Relaxed structures from a DFT study of these cases:
- Al on In's site with added H near the interface of amorphous Al2O3 on amorphous In3GaZn2O8
- Al on In's site near the interface of amorphous Al2O3 on amorphous In3GaZn2O8

They can include metastable forms and reference structures, such as a clean host or a free molecule. Learned potentials proposed many of the starting structures, and made any amorphous part.

A periodic cell (Al53Ga10In29O158Zn20), relaxed in r2SCAN:
270
Lattice="11 0 0 0 11 0 0 0 26.1985" pbc="T T T"
O 7.532 9.476 0.248
O 0.319 10.074 0.214
In 8.242 3.523 0.387
O 5.541 7.174 0.635
In 2.555 3.751 0.653
Zn 6.907 0.237 0.79
Zn 3.571 0.342 0.76
O 9.22 5.181 1.032
O 5.967 3.198 1.149
Ga 5.734 5.284 1.05
In 3.458 7.461 1.103
In 9.388 9.102 1.079
O 1.302 7.738 1.155
O 3.855 5.223 1.431
In 0.089 6.024 1.419
Zn 0.05 2.405 1.629
O 9.178 2.241 1.706
O 3.268 9.681 1.743
O 3.293 2.027 1.925
Zn 1.329 9.71 1.968
O 1.041 3.968 2.28
O 5.865 0.107 2.437
O 9.466 7.489 2.419
O 0.872 0.782 2.587
O 8.879 10.497 2.599
Zn 8.47 5.719 2.744
In 5.34 2.118 2.792
O 6.529 5.64 2.767
O 3.927 7.274 3.172
Zn 4.136 5.191 3.433
Ga 10.343 0.073 3.547
Ga 2.353 1.527 3.494
Zn 8.883 2.727 3.532
O 0.591 6.501 3.624
In 4.29 9.453 3.572
O 0.282 9.432 3.681
O 7.169 1.969 3.939
O 9.456 4.498 4.045
Ga 10.227 7.73 4.128
O 4.72 3.519 4.217
O 6.159 8.93 4.237
In 7.291 10.698 4.153
O 3.574 0.365 4.3
In 0.663 4.429 4.336
Zn 2.323 7.116 4.32
O 10.046 1.504 4.614
In 6.44 6.891 4.586
O 2.674 5.275 4.849
O 1.787 2.559 4.919
O 8.57 7.129 5.023
O 2.948 8.716 5.256
Zn 1.187 9.492 5.46
In 6.336 2.885 5.624
O 8.892 10.166 5.585
O 6.886 4.998 5.689
O 10.873 8.076 5.929
O 6.415 0.489 6.012
Zn 4.381 0.467 6.059
In 8.989 4.988 6.103
In 3.173 3.855 6.202
O 0.134 4.867 6.33
O 5.156 6.898 6.263
In 9.185 1.054 6.493
Zn 1.198 1.572 6.57
O 4.555 2.344 6.627
O 8.131 2.957 6.771
In 8.925 8.398 6.838
O 1.141 10.646 6.968
Zn 0.407 6.569 7.13
In 3.902 8.235 7.132
Zn 5.9 5.475 7.324
O 10.613 2.122 7.464
O 4.382 10.261 7.62
O 9.37 6.43 7.715
O 2.168 2.807 7.784
O 1.791 7.758 7.936
O 7.211 8.705 7.95
In 6.506 10.736 8.022
O 4.22 4.669 8.071
Ga 0.941 9.462 8.346
O 8.422 0.56 8.417
In 4.056 2.494 8.714
In 7.81 2.796 8.861
O 6.874 4.86 8.941
O 6.008 1.686 8.964
O 10.204 9.164 8.972
In 0.408 3.037 9.105
O 4.444 7.952 9.208
Zn 8.664 5.688 9.367
O 9.468 3.909 9.755
In 6.638 8.066 9.842
Zn 2.281 7.479 9.873
O 1.905 9.599 9.938
In 4.063 10.007 9.899
O 3.405 0.97 9.966
In 4.811 5.222 10.028
In 9.354 0.101 10.214
O 6.198 10.101 10.232
O 0.004 1.294 10.277
O 1.793 3.831 10.437
Zn 1.653 0.472 10.643
O 8.536 7.226 10.649
Ga 10.178 8.124 10.596
O 0.519 6.909 10.704
O 4.628 3.254 10.751
Zn 5.973 1.532 10.935
O 8.015 1.721 10.89
O 3.21 6.289 11.081
O 6.028 6.489 11.135
Ga 2.997 2.917 11.602
O 9.9 9.639 11.679
In 9.099 3.181 11.815
In 1.363 5.353 11.915
O 3.95 9.442 12.036
O 2.224 1.39 12.306
In 4.568 7.363 12.361
Zn 7.747 6.611 12.498
O 10.876 3.686 12.577
O 5.518 0.989 12.698
O 7.956 4.652 12.749
O 2.839 4.173 12.935
Zn 5.784 10.117 12.865
O 6.386 8.275 13.03
O 10.198 0.933 13.329
Ga 10.483 10.007 13.458
Ga 0.935 1.572 13.562
In 2.593 9.418 13.61
O 0.642 8.527 13.723
O 0.623 5.769 13.905
O 3.396 7.462 13.99
Ga 5.946 1.926 14.18
O 5.649 3.732 14.164
Al 10.905 4.225 14.259
O 8.25 7.138 14.327
O 7.785 2.326 14.375
Al 7.472 4.126 14.377
Zn 3.86 4.372 14.458
O 1.352 10.929 14.454
O 0.909 2.883 14.81
Al 7.005 8.366 14.785
O 6.456 10.121 14.797
Al 0.651 7.181 14.915
O 9.415 9.985 14.941
O 9.427 4.438 15.211
In 9.187 1.084 15.335
O 7.135 5.294 15.677
O 3.094 9.376 15.686
Al 8.799 6.142 15.823
Al 3.616 7.604 15.826
O 5.295 1.481 15.906
O 4.007 5.743 15.911
O 5.656 7.624 15.895
O 10.235 7.28 15.97
O 1.897 6.869 16.109
Al 1.818 10.494 16.212
O 3.014 3.497 16.285
Al 9.712 8.936 16.338
Al 6.189 10.96 16.304
Al 5.659 5.805 16.513
Al 1.229 2.638 16.591
O 7.99 8.468 16.58
Al 2.336 5.197 16.673
O 7.82 0.409 16.836
O 2.048 1.103 16.821
O 10.39 2.101 16.754
O 0.29 9.73 16.897
Al 4.531 2.793 16.965
O 0.646 4.371 16.958
Al 9.757 3.753 17.225
O 5.589 4.149 17.403
O 5.477 9.809 17.423
Al 6.506 8.254 17.513
O 8.88 5.316 17.564
O 8.03 2.956 17.719
O 3.811 7.74 17.828
Al 7.256 4.522 18.035
O 6.519 6.437 18.015
O 2.576 10.245 18.201
Al 7.879 1.326 18.339
Al 4.057 9.387 18.347
O 4.158 1.925 18.426
O 2.502 5.328 18.424
Al 0.807 9.646 18.63
Al 2.496 1.098 18.691
O 1.417 2.607 18.68
Al 2.659 6.979 18.94
O 10.204 3.571 19.09
Al 1.056 4.412 19.063
O 6.45 0.664 19.169
O 1.294 8.041 19.152
O 10.11 9.152 19.231
O 6.802 8.572 19.264
O 9.287 0.954 19.356
Al 10.842 1.912 19.436
O 0.771 0.26 19.48
O 0.033 5.816 19.46
Al 7.178 6.833 19.714
O 7.461 4.783 19.837
Al 9.396 5.093 19.868
Al 10.618 7.495 19.896
Al 5.025 1.573 19.965
O 8.89 6.865 20.04
O 4.491 9.391 20.135
Al 9.427 10.411 20.233
Al 6.344 10.04 20.274
O 3.27 0.923 20.425
O 3.397 6.815 20.53
O 1.815 4.323 20.862
O 5.896 6.433 20.895
O 5.861 2.869 20.958
O 7.931 10.267 21.065
O 0.417 1.951 21.189
Al 6.108 4.669 21.29
Al 4.787 7.806 21.296
Al 0.935 0.241 21.392
O 5.512 0.402 21.376
O 2.032 9.85 21.525
Al 3.747 10.516 21.477
O 9.787 4.671 21.576
Al 2.901 5.521 21.615
O 0.091 7.498 21.616
O 10.388 10.457 21.691
O 6.119 8.834 21.976
Al 1.327 3.123 22.058
O 4.317 4.611 22.203
Al 6.46 1.716 22.291
Al 1.65 8.186 22.373
Al 0.043 5.794 22.472
O 3.574 8.288 22.583
Al 7.516 9.61 22.647
O 8.127 2.31 22.674
O 7.14 4.868 22.816
O 1.823 6.323 22.761
Al 8.787 4.12 22.94
O 2.713 2.448 23.002
O 0.576 4.062 23.303
O 3.93 10.933 23.292
O 0.965 0.459 23.402
Al 10.425 10.043 23.39
Al 4.096 3.433 23.508
O 8.947 8.937 23.451
O 6.98 0.109 23.564
O 5.539 2.411 23.683
O 9.761 5.915 23.731
Al 2.597 0.885 23.862
O 0.709 8.844 23.855
O 4.952 6.443 24.108
Al 8.498 1.519 24.244
Al 6.507 5.771 24.224
Al 4.087 7.912 24.211
Al 5.361 10.809 24.342
Al 9.198 7.409 24.393
O 9.791 0.338 24.555
O 9.302 3.377 24.584
O 7.503 7.135 24.826
O 5.324 9.108 24.826
Al 0.039 3.849 24.947
O 3.968 3.402 25.299
O 2.762 8.044 25.349
Al 0.483 0.611 25.356
O 2.304 0.62 25.541
O 7.421 1.795 25.646
Al 5.647 2.597 25.586
O 6.561 4.621 25.577
Al 0.968 8.42 25.616
O 5.147 0.771 25.829
O 10.216 7.773 25.786
Al 6.498 8.219 25.823
O 0.414 2.333 25.859
O 0.986 4.947 25.965

A periodic cell (Al53Ga10In29O158Zn20, charge +2), relaxed in r2SCAN:
270
Lattice="11 0 0 0 11 0 0 0 26.1985" pbc="T T T"
O 0.316 10.068 0.218
O 7.526 9.479 0.256
In 8.232 3.522 0.397
In 2.55 3.756 0.648
O 5.531 7.165 0.623
Zn 6.901 0.24 0.789
Zn 3.572 0.344 0.767
O 9.219 5.184 1.017
Ga 5.726 5.279 1.046
In 3.46 7.461 1.108
In 9.388 9.113 1.072
O 5.968 3.205 1.153
O 1.31 7.737 1.167
O 3.849 5.224 1.433
In 0.085 6.032 1.417
Zn 0.05 2.434 1.621
O 9.183 2.238 1.7
O 3.27 9.678 1.742
O 3.297 2.038 1.923
Zn 1.333 9.71 1.962
O 1.041 3.986 2.285
O 5.849 0.118 2.438
O 9.465 7.5 2.412
O 0.87 0.797 2.556
O 8.873 10.511 2.587
Zn 8.459 5.744 2.713
In 5.334 2.132 2.788
O 6.524 5.639 2.763
O 3.95 7.276 3.182
Zn 4.12 5.191 3.42
Ga 10.345 0.105 3.504
Ga 2.34 1.536 3.471
Zn 8.884 2.754 3.512
O 0.589 6.521 3.64
In 4.296 9.468 3.561
O 0.272 9.456 3.67
O 7.175 1.992 3.923
O 9.456 4.523 4.02
Ga 10.225 7.755 4.114
In 7.285 10.712 4.115
O 4.699 3.523 4.231
O 6.16 8.945 4.231
O 3.528 0.357 4.299
In 0.659 4.447 4.334
Zn 2.329 7.132 4.302
O 10.061 1.527 4.593
In 6.412 6.905 4.554
O 1.783 2.57 4.901
O 2.668 5.297 4.851
O 8.554 7.147 5.007
O 2.966 8.717 5.259
Zn 1.203 9.507 5.419
In 6.339 2.889 5.61
O 8.855 10.192 5.578
O 6.864 5.002 5.671
O 10.862 8.116 5.925
Zn 4.333 0.48 6.042
O 6.367 0.512 5.954
In 8.969 5.035 6.047
In 3.196 3.84 6.143
O 0.108 4.852 6.344
O 5.236 6.975 6.315
In 9.178 1.083 6.445
Zn 1.217 1.56 6.527
O 4.563 2.342 6.634
O 8.148 2.982 6.764
In 8.887 8.426 6.792
O 1.264 10.64 6.943
Zn 0.402 6.586 7.073
In 3.904 8.262 7.131
Zn 5.91 5.48 7.307
O 10.651 1.952 7.526
O 2.165 2.832 7.741
O 9.355 6.478 7.66
O 4.384 10.298 7.659
O 1.794 7.769 7.926
In 6.485 10.805 7.942
O 4.23 4.682 8.047
O 7.23 8.82 7.99
Ga 0.967 9.481 8.309
O 8.387 0.593 8.37
In 4.036 2.518 8.697
In 7.81 2.798 8.845
O 5.986 1.683 8.968
In 0.429 3.055 9.042
O 6.874 4.876 8.962
O 10.228 9.215 8.964
O 4.45 7.998 9.233
Zn 8.713 5.66 9.265
O 9.504 3.901 9.717
Zn 2.242 7.491 9.842
In 6.604 8.119 9.816
O 1.9 9.641 9.934
In 4.047 10.072 9.903
O 3.35 1.038 10.001
In 4.824 5.237 9.981
In 9.365 0.071 10.106
O 10.915 1.396 10.391
O 1.828 3.774 10.413
O 8.53 7.236 10.519
O 6.157 10.079 10.483
Zn 1.578 0.513 10.639
Ga 10.184 8.139 10.566
O 4.655 3.292 10.739
O 0.503 6.9 10.694
O 8.01 1.692 10.853
Zn 5.995 1.699 10.95
O 3.183 6.265 11.009
O 5.995 6.533 11.171
Ga 3.034 2.854 11.588
O 9.903 9.66 11.642
In 9.31 2.96 11.742
In 1.374 5.295 11.854
Zn 7.765 6.27 12.079
O 3.968 9.434 12.074
O 2.227 1.349 12.332
In 4.438 7.326 12.319
O 10.987 3.625 12.574
Zn 5.784 10.277 12.623
O 5.456 1.153 12.694
O 8.116 4.534 12.66
O 2.88 4.152 12.908
O 6.267 8.343 13.108
O 10.175 0.998 13.317
Ga 10.478 10.057 13.406
O 7.635 7.783 13.454
Ga 0.939 1.599 13.572
In 2.585 9.471 13.623
O 0.628 8.554 13.681
O 0.614 5.762 13.832
O 3.352 7.467 13.991
Ga 5.934 2.024 14.197
O 5.721 3.863 14.185
Al 10.939 4.211 14.234
Al 7.566 4.173 14.312
O 7.771 2.364 14.418
Zn 3.879 4.441 14.431
O 1.283 10.934 14.471
O 6.338 10.287 14.747
O 0.916 2.887 14.845
Al 0.649 7.18 14.815
Al 6.844 8.602 14.907
O 9.372 10.005 14.87
O 9.427 4.423 15.126
In 9.153 1.096 15.33
O 7.267 5.629 15.394
O 10.059 7.27 15.699
O 3.041 9.366 15.685
Al 3.567 7.603 15.845
O 5.256 1.563 15.903
O 4.027 5.774 15.921
O 5.603 7.694 15.889
Al 8.929 5.926 16.002
O 1.825 6.838 16.078
Al 9.67 8.957 16.247
Al 1.779 10.487 16.235
Al 6.116 0.046 16.32
O 3 3.53 16.298
Al 5.748 5.847 16.399
O 7.917 8.514 16.453
Al 1.226 2.632 16.616
Al 2.31 5.195 16.687
O 7.784 0.399 16.827
O 2.053 1.101 16.823
O 10.383 2.045 16.77
O 0.237 9.672 16.884
Al 4.523 2.849 16.965
O 0.598 4.344 17.002
O 5.708 4.173 17.227
Al 9.765 3.605 17.399
O 5.443 9.826 17.405
Al 6.48 8.271 17.525
O 8.867 5.187 17.592
O 8.025 2.892 17.812
O 3.78 7.741 17.824
O 6.576 6.439 17.954
Al 7.232 4.444 18.132
O 2.538 10.227 18.178
Al 7.869 1.244 18.377
O 4.171 1.996 18.438
O 2.489 5.324 18.432
Al 4.031 9.389 18.356
Al 0.774 9.62 18.644
Al 2.502 1.095 18.697
O 1.403 2.585 18.698
Al 2.658 6.97 18.964
Al 1.069 4.391 19.113
O 1.275 8.01 19.146
O 6.42 0.617 19.168
O 10.192 3.513 19.185
O 6.812 8.567 19.248
O 10.093 9.114 19.251
O 9.288 0.901 19.374
O 0.764 0.227 19.505
Al 10.851 1.855 19.502
O 0.003 5.779 19.456
Al 7.171 6.826 19.714
O 7.454 4.767 19.871
Al 10.617 7.464 19.92
Al 5.023 1.557 19.978
Al 9.395 5.064 19.959
O 8.881 6.834 20.04
O 4.483 9.364 20.131
Al 6.329 10.012 20.307
Al 9.421 10.367 20.268
O 3.293 0.884 20.39
O 3.382 6.798 20.55
O 1.809 4.31 20.881
O 5.876 6.412 20.867
O 5.866 2.852 20.961
O 7.919 10.245 21.083
O 0.428 1.921 21.226
Al 6.076 4.655 21.332
Al 4.775 7.782 21.315
Al 0.921 0.207 21.447
O 5.506 0.384 21.386
O 2.028 9.829 21.526
Al 3.742 10.49 21.49
O 9.792 4.654 21.633
Al 2.894 5.509 21.645
O 0.096 7.459 21.63
O 10.377 10.422 21.721
O 6.122 8.81 21.958
Al 1.329 3.106 22.088
O 4.314 4.591 22.206
Al 6.461 1.692 22.309
Al 1.648 8.174 22.395
Al 0.055 5.778 22.533
O 3.573 8.294 22.588
O 8.124 2.3 22.688
Al 7.504 9.591 22.671
O 7.133 4.868 22.826
O 1.833 6.316 22.796
O 2.721 2.427 23.002
Al 8.768 4.1 22.974
O 0.595 4.059 23.327
O 3.926 10.921 23.297
O 0.968 0.44 23.411
Al 10.407 10.018 23.425
Al 4.095 3.416 23.52
O 8.933 8.916 23.474
O 6.969 0.097 23.567
O 5.538 2.401 23.687
O 9.766 5.896 23.777
Al 2.598 0.873 23.877
O 0.701 8.827 23.864
O 4.95 6.443 24.068
Al 6.499 5.772 24.235
Al 4.086 7.91 24.218
Al 8.506 1.519 24.264
Al 9.193 7.392 24.424
Al 5.355 10.806 24.354
O 9.791 0.33 24.571
O 9.301 3.361 24.598
O 7.497 7.127 24.844
O 5.33 9.102 24.822
Al 0.032 3.855 24.964
O 3.966 3.399 25.303
Al 0.483 0.61 25.372
O 2.763 8.041 25.353
O 2.301 0.614 25.554
Al 5.647 2.597 25.591
O 6.55 4.612 25.573
Al 0.973 8.412 25.627
O 7.416 1.792 25.654
O 5.143 0.771 25.836
O 10.22 7.767 25.804
Al 6.497 8.22 25.833
O 0.423 2.337 25.86
O 0.986 4.956 25.97

A periodic cell (Al53Ga10In29O158Zn20, charge +2), relaxed in r2SCAN:
270
Lattice="11 0 0 0 11 0 0 0 26.1985" pbc="T T T"
O 0.306 10.056 0.225
O 7.527 9.475 0.253
In 8.225 3.516 0.409
O 5.532 7.168 0.626
In 2.557 3.764 0.654
Zn 6.892 0.233 0.785
Zn 3.559 0.346 0.764
O 9.221 5.176 1.023
Ga 5.73 5.283 1.049
O 5.963 3.199 1.148
In 3.461 7.464 1.118
In 9.385 9.1 1.077
O 1.306 7.73 1.169
O 3.853 5.23 1.437
In 0.089 6.021 1.423
Zn 0.056 2.442 1.626
O 9.19 2.237 1.705
O 3.267 9.681 1.743
O 3.29 2.04 1.919
Zn 1.332 9.699 1.972
O 1.044 3.997 2.288
O 5.847 0.116 2.436
O 9.476 7.493 2.418
O 0.875 0.803 2.555
O 8.881 10.504 2.591
Zn 8.467 5.738 2.724
In 5.331 2.129 2.787
O 6.53 5.643 2.763
O 3.953 7.287 3.189
Zn 4.131 5.201 3.428
Ga 10.353 0.109 3.501
Ga 2.339 1.548 3.479
Zn 8.897 2.76 3.52
O 0.602 6.529 3.645
In 4.305 9.48 3.561
O 0.28 9.461 3.683
O 7.18 2.002 3.903
O 9.468 4.528 4.034
Ga 10.237 7.756 4.123
In 7.297 10.724 4.113
O 4.704 3.526 4.222
O 6.171 8.955 4.226
O 3.531 0.368 4.298
In 0.669 4.46 4.347
Zn 2.337 7.144 4.32
O 10.067 1.525 4.592
In 6.428 6.917 4.559
O 1.789 2.581 4.915
O 2.681 5.305 4.857
O 8.569 7.16 5.014
O 2.967 8.737 5.27
Zn 1.202 9.523 5.446
In 6.348 2.907 5.591
O 8.848 10.212 5.607
O 6.879 5.016 5.664
O 6.361 0.534 5.923
O 10.872 8.125 5.936
Zn 4.333 0.499 6.04
In 8.983 5.041 6.069
In 3.196 3.858 6.166
O 5.253 6.991 6.319
O 0.122 4.891 6.35
In 9.22 1.096 6.466
Zn 1.23 1.583 6.56
O 4.574 2.361 6.63
O 8.146 2.979 6.75
In 8.904 8.435 6.8
O 1.219 10.663 6.972
Zn 0.413 6.61 7.111
In 3.915 8.28 7.134
Zn 5.933 5.496 7.311
O 10.652 2.086 7.49
O 9.353 6.495 7.686
O 4.42 10.317 7.655
O 2.187 2.834 7.778
In 6.526 10.838 7.892
O 4.227 4.705 8.023
O 1.8 7.787 7.96
O 7.247 8.858 7.99
Ga 0.97 9.494 8.348
O 8.423 0.616 8.4
In 4.07 2.515 8.694
In 7.827 2.826 8.836
O 6.892 4.866 8.933
O 6.013 1.677 8.967
O 10.239 9.238 9.013
In 0.437 3.086 9.075
O 4.473 8.019 9.209
Zn 8.688 5.702 9.307
O 9.507 3.944 9.742
In 6.639 8.13 9.801
Zn 2.266 7.544 9.902
In 4.102 10.062 9.915
O 3.419 1.021 9.998
In 4.727 5.299 9.954
O 1.941 9.65 9.955
In 9.371 0.111 10.179
O 10.972 1.384 10.345
O 1.812 3.868 10.436
Zn 1.637 0.526 10.62
O 8.538 7.262 10.582
Ga 10.187 8.168 10.613
O 6.203 10.04 10.605
O 4.635 3.337 10.714
O 0.517 6.94 10.732
Zn 5.987 1.724 10.936
O 8.014 1.761 10.868
O 3.215 6.356 11.102
O 5.99 6.529 11.053
Ga 3.025 2.922 11.583
O 9.911 9.678 11.703
In 9.225 3.114 11.76
In 1.394 5.376 11.907
O 4.024 9.408 12.094
Zn 7.644 6.437 12.198
O 2.221 1.419 12.297
In 4.636 7.345 12.412
O 10.962 3.578 12.623
Zn 5.786 10.289 12.625
O 5.453 1.196 12.674
O 8.148 4.699 12.731
O 2.857 4.18 12.93
O 6.675 7.793 13.243
O 10.126 0.998 13.313
Ga 0.866 1.678 13.462
Ga 10.52 10.071 13.476
In 2.581 9.381 13.577
O 0.629 8.514 13.7
O 0.565 5.759 13.865
O 3.404 7.417 14
Ga 5.918 2.108 14.145
O 5.716 3.94 14.18
Al 7.564 4.232 14.341
Al 10.912 4.206 14.28
O 1.271 10.932 14.343
O 7.763 2.422 14.377
Zn 3.868 4.514 14.419
O 6.188 10.132 14.606
O 0.895 2.864 14.846
Al 6.688 8.449 14.848
Al 0.601 7.175 14.866
O 9.433 10.021 14.958
O 9.421 4.42 15.232
In 9.143 1.113 15.296
O 7.259 5.668 15.423
O 3.025 9.365 15.652
O 5.219 1.541 15.81
O 10.052 7.281 15.763
Al 3.536 7.59 15.864
O 5.487 7.646 15.932
O 3.986 5.735 15.962
Al 8.902 5.977 16.074
O 1.812 6.82 16.089
Al 1.749 10.509 16.085
Al 6.049 10.986 16.171
O 2.982 3.495 16.311
O 7.811 8.412 16.254
Al 5.712 5.826 16.421
Al 9.634 8.973 16.386
Al 1.234 2.6 16.601
O 7.682 0.421 16.705
Al 2.301 5.168 16.694
O 2.067 1.06 16.794
O 10.379 2.017 16.774
Al 4.522 2.818 16.921
O 0.354 9.667 16.866
O 0.601 4.319 17.004
O 5.705 4.143 17.21
Al 9.759 3.604 17.347
O 5.458 9.812 17.351
Al 6.507 8.259 17.494
O 8.865 5.186 17.647
O 8.015 2.878 17.775
O 3.724 7.752 17.839
O 6.575 6.412 17.951
Al 7.221 4.423 18.13
O 9.104 9.005 18.134
Al 7.827 1.209 18.287
O 2.634 10.263 18.267
O 4.21 1.971 18.409
O 2.473 5.315 18.44
Al 4.091 9.373 18.37
Al 0.93 9.651 18.571
Al 2.566 1.097 18.667
O 1.419 2.544 18.675
Al 2.623 6.965 18.969
Al 1.064 4.354 19.097
O 6.428 0.583 19.167
O 10.202 3.495 19.152
O 1.223 8.018 19.151
O 10.081 9.152 19.227
O 9.257 0.914 19.311
O 6.695 8.522 19.252
Al 10.851 1.835 19.447
O 0.713 0.178 19.503
O 0.01 5.748 19.456
Al 7.152 6.808 19.709
O 7.444 4.757 19.87
Al 9.379 5.04 19.917
Al 10.629 7.396 19.93
Al 5.044 1.549 19.97
O 8.881 6.84 20.015
O 4.478 9.366 20.158
Al 6.317 9.992 20.311
Al 9.395 10.468 20.283
O 3.294 0.918 20.394
O 3.355 6.797 20.552
O 1.803 4.28 20.869
O 5.861 6.394 20.873
O 5.871 2.843 20.959
O 7.915 10.213 21.074
O 0.413 1.899 21.19
Al 6.067 4.643 21.339
Al 4.767 7.774 21.317
Al 0.926 0.19 21.421
O 5.51 0.379 21.384
O 2.04 9.82 21.517
Al 3.742 10.512 21.477
O 9.775 4.653 21.606
Al 2.882 5.488 21.634
O 0.092 7.46 21.625
O 10.385 10.38 21.692
O 6.121 8.792 21.968
Al 1.31 3.079 22.073
O 4.302 4.576 22.203
Al 6.46 1.685 22.314
Al 1.659 8.159 22.399
Al 0.041 5.756 22.522
O 3.563 8.258 22.601
O 8.127 2.288 22.685
Al 7.5 9.576 22.678
O 7.128 4.856 22.828
O 1.812 6.289 22.783
O 2.701 2.416 23.006
Al 8.769 4.101 22.967
O 0.563 4.032 23.31
O 3.919 10.914 23.288
O 0.954 0.422 23.382
Al 10.419 10.014 23.416
Al 4.081 3.404 23.52
O 8.941 8.913 23.469
O 6.96 0.085 23.559
O 5.532 2.397 23.685
O 9.749 5.886 23.758
Al 2.58 0.853 23.866
O 0.705 8.816 23.861
O 4.945 6.421 24.084
Al 6.5 5.763 24.238
Al 4.086 7.89 24.229
Al 8.515 1.529 24.27
Al 5.346 10.796 24.349
Al 9.192 7.386 24.419
O 9.792 0.325 24.562
O 9.294 3.354 24.598
O 7.494 7.127 24.835
O 5.324 9.093 24.822
Al 0.031 3.835 24.962
O 3.962 3.392 25.303
Al 0.471 0.595 25.387
O 2.76 8.028 25.359
O 2.286 0.586 25.541
Al 5.641 2.589 25.59
O 6.558 4.612 25.581
Al 0.97 8.4 25.63
O 7.413 1.784 25.653
O 5.134 0.764 25.83
O 10.219 7.755 25.798
Al 6.496 8.217 25.832
O 0.415 2.321 25.861
O 0.982 4.941 25.962
